Relaxed structures from a DFT study of Rh on Si's site at the Lomer edge dislocation in Si (Fd-3m)

They can include metastable forms and reference structures, such as a clean host or a free molecule. Learned potentials proposed many of the starting structures, and made any amorphous part.

The defect in the dipole's cell (RhSi559, net moment 1 μB), relaxed in r2SCAN:
560
Lattice="19.118 -19.3038 -1.9265 19.1181 19.3038 1.9234 0 0 15.3992" pbc="T T T"
Si 19.195 -17.248 -0.002
Si 21.212 -15.865 -0.002
Si 17.384 -15.842 -0.002
Si 15.895 -11.677 -0.002
Si 19.628 -11.736 -0.002
Si 23.468 -11.729 -0.002
Si 12.123 -11.56 -0.002
Si 25.448 -10.364 -0.002
Si 14.048 -10.294 -0.001
Si 17.785 -10.312 -0.002
Si 21.551 -10.34 -0.002
Si 8.273 -6.473 0
Si 12.114 -6.473 0
Si 15.828 -6.305 -0.001
Si 19.54 -6.177 -0.002
Si 23.406 -6.153 -0.002
Si 27.36 -6.032 -0.002
Si 31.285 -6.045 -0.002
Si 10.194 -5.238 0
Si 6.491 -5.023 0
Si 13.898 -5.021 0
Si 17.582 -4.808 -0.001
Si 21.407 -4.785 -0.002
Si 25.302 -4.73 -0.002
Si 33.343 -4.742 -0.002
Si 29.333 -4.582 -0.002
Si 9.003 -1.243 -0.001
Si 11.385 -1.244 0
Si 5.41 -0.765 0
Si 14.978 -0.761 -0.001
Si 1.54 -0.708 0
Si 18.859 -0.686 -0.001
Si 26.732 -0.689 0.001
Si 35.904 -0.667 -0.003
Si 31.959 -0.551 -0.003
Si 22.848 -0.481 -0.002
Si 24.017 2.077 1.772
Si 18.848 -18.592 1.923
Si 17.577 -14.485 1.922
Si 21.393 -14.493 1.923
Si 19.529 -13.104 1.923
Si 23.394 -13.132 1.923
Si 15.824 -12.991 1.923
Si 10.192 -9.015 1.925
Si 14.05 -9.009 1.924
Si 17.788 -8.974 1.923
Si 21.554 -8.947 1.922
Si 25.451 -8.928 1.923
Si 29.314 -8.927 1.923
Si 8.262 -7.748 1.925
Si 12.125 -7.748 1.926
Si 15.894 -7.619 1.924
Si 23.472 -7.56 1.921
Si 19.633 -7.548 1.921
Si 27.38 -7.481 1.922
Si 10.195 -3.993 1.925
Si 6.584 -3.722 1.925
Si 13.807 -3.721 1.925
Si 17.397 -3.449 1.921
Si 21.249 -3.382 1.898
Si 25.193 -3.331 1.923
Si 33.473 -3.345 1.923
Si 29.355 -3.146 1.944
Si 8.506 -2.477 1.924
Si 11.884 -2.477 1.925
Si 4.987 -2.098 1.925
Si 15.404 -2.095 1.923
Si 19.208 -2.037 1.917
Si 23.113 -1.958 1.891
Si 35.574 -2.022 1.922
Si 27.138 -1.948 1.935
Si 31.579 -1.904 1.925
Si 7.935 1.897 1.924
Si 12.442 1.896 1.924
Si 3.935 2.023 1.924
Si 16.437 2.027 1.924
Si 20.285 2.076 1.919
Si 34.515 2.098 1.92
Si 27.603 2.446 1.898
Si 30.992 2.477 1.92
Si 10.188 3.112 1.924
Si 6.04 3.345 1.924
Si 14.334 3.345 1.924
Si 18.271 3.447 1.926
Si 22.091 3.486 1.923
Si 25.662 3.673 1.884
Si 32.917 3.722 1.921
Si 29.287 3.974 1.914
Si 8.256 7.486 1.924
Si 12.128 7.484 1.924
Si 16.034 7.571 1.925
Si 19.871 7.57 1.926
Si 23.61 7.622 1.921
Si 27.377 7.743 1.923
Si 10.194 8.928 1.924
Si 14.056 8.934 1.924
Si 17.95 8.961 1.926
Si 21.721 8.985 1.924
Si 25.455 9.008 1.923
Si 29.31 9.009 1.924
Si 23.682 12.993 1.923
Si 16.115 13.136 1.924
Si 19.978 13.108 1.924
Si 18.115 14.497 1.924
Si 21.929 14.487 1.924
Si 19.197 -17.248 3.848
Si 21.214 -15.864 3.848
Si 17.387 -15.841 3.848
Si 15.894 -11.677 3.848
Si 19.628 -11.735 3.847
Si 23.468 -11.728 3.847
Si 12.121 -11.565 3.845
Si 25.448 -10.364 3.847
Si 14.046 -10.297 3.848
Si 17.784 -10.312 3.848
Si 21.551 -10.339 3.847
Si 15.829 -6.305 3.848
Si 19.546 -6.168 3.838
Si 23.402 -6.155 3.845
Si 27.358 -6.036 3.849
Si 10.194 -5.239 3.85
Si 6.491 -5.023 3.85
Si 13.899 -5.023 3.85
Si 17.583 -4.806 3.846
Si 21.415 -4.77 3.83
Si 25.297 -4.735 3.844
Si 33.342 -4.742 3.849
Si 9.002 -1.243 3.849
Si 11.384 -1.244 3.85
Si 5.41 -0.764 3.85
Si 14.975 -0.762 3.848
Si 1.54 -0.708 3.849
Si 18.85 -0.7 3.844
Si 22.726 -0.657 3.838
Si 35.903 -0.666 3.846
Si 26.67 -0.557 3.819
Si 31.961 -0.545 3.846
Si 7.544 0.546 3.849
Si 12.84 0.547 3.849
Si 3.602 0.669 3.85
Si 16.783 0.673 3.847
Si 20.659 0.723 3.838
Si 24.53 0.774 3.765
Si 34.094 0.766 3.847
Si 28.115 1.241 3.838
Si 30.498 1.241 3.844
Si 10.19 4.574 3.849
Si 6.167 4.743 3.849
Si 14.213 4.742 3.85
Si 25.591 4.988 3.822
Si 33.014 5.023 3.846
Si 29.303 5.224 3.838
Si 8.229 6.038 3.849
Si 12.152 6.036 3.85
Si 23.679 6.301 3.841
Si 27.376 6.449 3.834
Si 31.225 6.464 3.843
Si 21.723 10.32 3.849
Si 25.456 10.292 3.848
Si 19.879 11.741 3.849
Si 23.613 11.681 3.849
Si 22.119 15.844 3.849
Si 18.296 15.868 3.849
Si 20.311 17.251 3.848
Si 8.274 -6.474 3.85
Si 12.114 -6.475 3.851
Si 31.288 -6.051 3.857
Si 29.336 -4.596 3.86
Si 18.102 4.813 3.851
Si 21.912 4.826 3.854
Si 16.103 6.171 3.851
Si 19.965 6.203 3.852
Si 17.955 10.349 3.851
Si 14.06 10.367 3.85
Si 16.038 11.735 3.85
Si 12.137 11.816 3.851
Si 24.106 2.09 5.739
Si 18.848 -18.592 5.773
Si 17.578 -14.484 5.773
Si 21.393 -14.493 5.773
Si 19.529 -13.103 5.773
Si 23.394 -13.132 5.772
Si 15.826 -12.99 5.774
Si 10.186 -9.027 5.774
Si 14.048 -9.012 5.773
Si 17.789 -8.97 5.77
Si 21.552 -8.947 5.772
Si 25.449 -8.929 5.772
Si 29.313 -8.927 5.774
Si 8.262 -7.751 5.774
Si 12.12 -7.755 5.774
Si 15.893 -7.62 5.773
Si 23.47 -7.56 5.771
Si 19.635 -7.542 5.766
Si 27.377 -7.481 5.773
Si 10.193 -3.992 5.774
Si 6.583 -3.721 5.774
Si 13.805 -3.72 5.774
Si 17.39 -3.452 5.771
Si 21.222 -3.42 5.769
Si 25.168 -3.337 5.768
Si 33.464 -3.341 5.772
Si 29.316 -3.113 5.77
Si 8.505 -2.476 5.774
Si 11.882 -2.477 5.774
Si 4.986 -2.098 5.775
Si 15.401 -2.094 5.773
Si 19.201 -2.043 5.77
Si 23.067 -2.005 5.768
Si 35.569 -2.019 5.771
Si 27.058 -1.888 5.763
Si 31.568 -1.895 5.772
Si 7.937 1.897 5.774
Si 12.446 1.896 5.774
Si 3.936 2.023 5.774
Si 16.448 2.023 5.773
Si 20.308 2.055 5.77
Si 34.519 2.1 5.771
Si 27.619 2.471 5.767
Si 30.999 2.475 5.77
Si 10.191 3.112 5.774
Si 6.042 3.345 5.774
Si 14.341 3.343 5.774
Si 18.291 3.438 5.773
Si 22.121 3.459 5.767
Si 25.699 3.716 5.765
Si 32.921 3.722 5.771
Si 29.308 3.987 5.769
Si 8.256 7.486 5.774
Si 12.129 7.484 5.775
Si 16.035 7.57 5.776
Si 19.874 7.565 5.777
Si 23.613 7.615 5.769
Si 27.37 7.727 5.764
Si 10.194 8.928 5.775
Si 14.057 8.933 5.776
Si 17.952 8.959 5.776
Si 21.724 8.98 5.772
Si 25.456 9.004 5.771
Si 29.304 8.998 5.768
Si 23.682 12.993 5.774
Si 16.114 13.137 5.775
Si 19.978 13.108 5.774
Si 18.115 14.497 5.774
Si 21.93 14.487 5.774
Si 19.197 -17.248 7.698
Si 21.213 -15.864 7.697
Si 17.387 -15.841 7.698
Si 15.897 -11.673 7.698
Si 19.627 -11.735 7.698
Si 23.467 -11.728 7.697
Si 12.122 -11.564 7.701
Si 25.446 -10.364 7.697
Si 14.046 -10.295 7.7
Si 17.788 -10.306 7.698
Si 21.549 -10.338 7.697
Si 8.273 -6.474 7.698
Si 12.113 -6.475 7.696
Si 15.827 -6.306 7.697
Si 19.536 -6.181 7.697
Si 23.399 -6.158 7.697
Si 27.352 -6.032 7.697
Si 31.276 -6.036 7.697
Si 10.193 -5.238 7.699
Si 6.491 -5.023 7.699
Si 13.896 -5.023 7.697
Si 17.58 -4.808 7.698
Si 21.401 -4.791 7.698
Si 25.291 -4.732 7.697
Si 33.337 -4.739 7.697
Si 29.315 -4.57 7.697
Si 9.002 -1.243 7.699
Si 11.384 -1.244 7.699
Si 5.41 -0.764 7.699
Si 14.975 -0.762 7.698
Si 1.539 -0.708 7.699
Si 18.849 -0.704 7.698
Si 22.725 -0.661 7.697
Si 35.903 -0.666 7.696
Si 26.665 -0.548 7.698
Si 31.96 -0.545 7.697
Si 7.544 0.546 7.699
Si 12.84 0.546 7.699
Si 3.602 0.669 7.699
Si 16.784 0.671 7.699
Si 20.661 0.716 7.698
Si 24.533 0.768 7.698
Si 34.094 0.767 7.696
Si 28.118 1.244 7.697
Si 30.501 1.244 7.697
Si 10.191 4.573 7.699
Si 6.167 4.743 7.699
Si 14.216 4.74 7.699
Si 18.111 4.806 7.698
Si 21.929 4.809 7.698
Si 25.601 5.012 7.697
Si 33.016 5.023 7.697
Si 29.309 5.23 7.697
Si 8.229 6.038 7.699
Si 12.154 6.035 7.699
Si 16.11 6.166 7.698
Si 19.977 6.192 7.698
Si 23.68 6.306 7.698
Si 27.387 6.462 7.697
Si 31.229 6.468 7.697
Si 21.726 10.315 7.698
Si 25.457 10.287 7.698
Si 14.061 10.365 7.703
Si 17.954 10.35 7.699
Si 16.038 11.735 7.699
Si 19.881 11.739 7.698
Si 23.615 11.678 7.698
Si 12.138 11.812 7.705
Si 22.118 15.845 7.698
Si 18.292 15.869 7.698
Si 20.308 17.252 7.698
Si 18.847 -18.592 9.623
Si 17.576 -14.485 9.623
Si 21.392 -14.493 9.622
Si 19.528 -13.103 9.623
Si 23.393 -13.132 9.622
Si 15.825 -12.989 9.623
Si 10.193 -9.015 9.622
Si 14.05 -9.008 9.623
Si 17.79 -8.97 9.626
Si 21.553 -8.947 9.623
Si 25.449 -8.929 9.622
Si 29.313 -8.927 9.62
Si 8.262 -7.748 9.624
Si 12.125 -7.748 9.623
Si 15.895 -7.618 9.624
Si 23.47 -7.559 9.624
Si 19.637 -7.541 9.629
Si 27.378 -7.481 9.621
Si 10.193 -3.993 9.624
Si 6.583 -3.722 9.624
Si 13.804 -3.721 9.623
Si 17.39 -3.452 9.623
Si 21.222 -3.42 9.626
Si 25.167 -3.337 9.626
Si 33.464 -3.342 9.622
Si 29.315 -3.113 9.625
Si 8.505 -2.477 9.624
Si 11.882 -2.477 9.624
Si 4.986 -2.098 9.624
Si 15.4 -2.095 9.623
Si 19.2 -2.043 9.626
Si 23.066 -2.005 9.627
Si 35.569 -2.02 9.621
Si 27.058 -1.888 9.633
Si 31.568 -1.895 9.622
Si 7.937 1.896 9.624
Si 12.446 1.896 9.624
Si 3.936 2.023 9.624
Si 16.448 2.023 9.624
Si 20.308 2.055 9.626
Si 34.519 2.099 9.621
Si 27.619 2.471 9.626
Si 30.998 2.474 9.625
Si 10.191 3.112 9.624
Si 6.041 3.345 9.624
Si 14.341 3.343 9.624
Si 18.291 3.438 9.624
Si 22.121 3.459 9.629
Si 25.698 3.716 9.629
Si 32.92 3.721 9.622
Si 29.308 3.987 9.625
Si 8.255 7.486 9.624
Si 12.129 7.482 9.623
Si 16.037 7.568 9.622
Si 19.874 7.566 9.619
Si 23.613 7.615 9.626
Si 27.37 7.727 9.631
Si 10.193 8.926 9.623
Si 14.06 8.928 9.623
Si 17.952 8.958 9.621
Si 21.725 8.98 9.624
Si 25.456 9.004 9.624
Si 29.304 8.999 9.627
Si 23.681 12.993 9.622
Si 16.111 13.138 9.623
Si 19.977 13.109 9.622
Si 18.113 14.498 9.622
Si 21.929 14.487 9.622
Si 24.106 2.09 9.656
Si 19.195 -17.248 11.548
Si 21.212 -15.865 11.547
Si 17.384 -15.842 11.548
Si 15.895 -11.676 11.548
Si 19.628 -11.735 11.548
Si 23.468 -11.729 11.547
Si 12.123 -11.56 11.549
Si 25.448 -10.364 11.547
Si 14.048 -10.294 11.548
Si 17.785 -10.312 11.548
Si 21.551 -10.339 11.548
Si 8.274 -6.473 11.549
Si 12.115 -6.473 11.548
Si 15.83 -6.304 11.549
Si 23.402 -6.155 11.55
Si 31.288 -6.05 11.538
Si 27.358 -6.036 11.545
Si 10.194 -5.238 11.549
Si 6.491 -5.023 11.549
Si 13.899 -5.021 11.549
Si 33.342 -4.743 11.545
Si 29.335 -4.595 11.535
Si 9.002 -1.244 11.549
Si 11.384 -1.244 11.549
Si 5.41 -0.765 11.549
Si 14.975 -0.763 11.549
Si 1.539 -0.709 11.549
Si 35.903 -0.666 11.546
Si 31.961 -0.546 11.547
Si 7.544 0.545 11.549
Si 12.84 0.546 11.549
Si 3.602 0.669 11.549
Si 34.094 0.766 11.546
Si 10.19 4.573 11.549
Si 6.166 4.743 11.549
Si 14.213 4.741 11.548
Si 18.102 4.812 11.546
Si 21.911 4.828 11.541
Si 33.015 5.024 11.547
Si 8.228 6.038 11.549
Si 12.152 6.036 11.548
Si 16.104 6.169 11.547
Si 19.964 6.204 11.544
Si 17.954 10.349 11.546
Si 21.724 10.32 11.547
Si 25.456 10.292 11.547
Si 14.061 10.365 11.544
Si 16.038 11.734 11.546
Si 19.879 11.741 11.547
Si 23.613 11.681 11.547
Si 12.138 11.812 11.542
Si 22.118 15.844 11.547
Si 18.292 15.868 11.548
Si 20.308 17.252 11.547
Si 19.547 -6.167 11.557
Si 17.583 -4.806 11.551
Si 21.415 -4.769 11.565
Si 25.297 -4.735 11.551
Si 18.849 -0.7 11.552
Si 22.725 -0.657 11.557
Si 26.669 -0.556 11.578
Si 16.782 0.672 11.55
Si 20.659 0.723 11.558
Si 24.529 0.775 11.63
Si 28.114 1.241 11.555
Si 30.497 1.24 11.55
Si 25.592 4.988 11.572
Si 29.303 5.224 11.556
Si 23.68 6.301 11.554
Si 27.376 6.449 11.56
Si 31.224 6.464 11.551
Si 18.847 -18.592 13.473
Si 17.577 -14.485 13.472
Si 21.393 -14.494 13.472
Si 19.529 -13.104 13.472
Si 23.393 -13.132 13.472
Si 15.825 -12.99 13.473
Si 10.192 -9.015 13.473
Si 14.05 -9.009 13.473
Si 17.788 -8.974 13.473
Si 21.554 -8.947 13.473
Si 25.451 -8.928 13.472
Si 29.314 -8.927 13.472
Si 8.262 -7.748 13.474
Si 12.125 -7.748 13.474
Si 15.894 -7.619 13.474
Si 23.472 -7.56 13.474
Si 19.633 -7.548 13.474
Si 27.38 -7.481 13.472
Si 10.195 -3.992 13.474
Si 6.584 -3.722 13.474
Si 13.807 -3.72 13.474
Si 17.397 -3.449 13.475
Si 21.249 -3.381 13.497
Si 25.194 -3.331 13.471
Si 33.473 -3.346 13.471
Si 29.354 -3.145 13.451
Si 8.506 -2.477 13.474
Si 11.884 -2.477 13.474
Si 4.987 -2.098 13.474
Si 15.405 -2.094 13.474
Si 19.208 -2.036 13.48
Si 23.114 -1.957 13.505
Si 35.574 -2.022 13.471
Si 27.137 -1.946 13.463
Si 31.579 -1.904 13.469
Si 7.935 1.896 13.474
Si 12.441 1.896 13.474
Si 3.935 2.023 13.474
Si 16.437 2.027 13.473
Si 20.285 2.075 13.477
Si 34.515 2.098 13.472
Si 27.601 2.445 13.495
Si 30.992 2.477 13.474
Si 10.188 3.111 13.474
Si 6.04 3.345 13.473
Si 14.333 3.345 13.474
Si 18.271 3.446 13.471
Si 22.088 3.488 13.471
Si 25.661 3.673 13.511
Si 32.917 3.722 13.472
Si 29.286 3.973 13.481
Si 8.255 7.486 13.473
Si 12.128 7.484 13.473
Si 16.033 7.571 13.472
Si 19.871 7.57 13.47
Si 23.61 7.623 13.474
Si 27.377 7.743 13.472
Si 10.193 8.928 13.473
Si 14.056 8.934 13.472
Si 17.95 8.961 13.471
Si 21.721 8.985 13.472
Si 25.455 9.008 13.472
Si 29.31 9.009 13.471
Si 23.682 12.993 13.472
Si 16.114 13.136 13.472
Si 19.978 13.108 13.472
Si 18.114 14.497 13.472
Si 21.929 14.487 13.472
Si 24.012 2.081 13.62
Si 7.544 0.545 15.399
Si 12.84 0.547 15.399
Si 3.603 0.669 15.399
Si 16.783 0.677 15.398
Si 20.669 0.739 15.397
Rh 24.714 0.765 15.393
Si 34.092 0.763 15.396
Si 28.104 1.172 15.397
Si 30.502 1.24 15.396
Si 10.189 4.574 15.398
Si 6.167 4.743 15.398
Si 14.211 4.743 15.398
Si 18.099 4.815 15.398
Si 21.902 4.837 15.397
Si 25.605 5.026 15.397
Si 33.015 5.024 15.396
Si 29.306 5.231 15.397
Si 8.228 6.038 15.398
Si 12.15 6.037 15.398
Si 16.101 6.171 15.398
Si 19.958 6.21 15.398
Si 23.674 6.31 15.397
Si 27.389 6.472 15.397
Si 31.228 6.467 15.396
Si 17.954 10.349 15.398
Si 21.723 10.32 15.397
Si 25.456 10.293 15.397
Si 14.06 10.367 15.398
Si 16.038 11.735 15.398
Si 19.879 11.742 15.398
Si 23.613 11.681 15.397
Si 12.136 11.816 15.397
Si 22.119 15.844 15.398
Si 18.296 15.868 15.398
Si 20.311 17.251 15.397
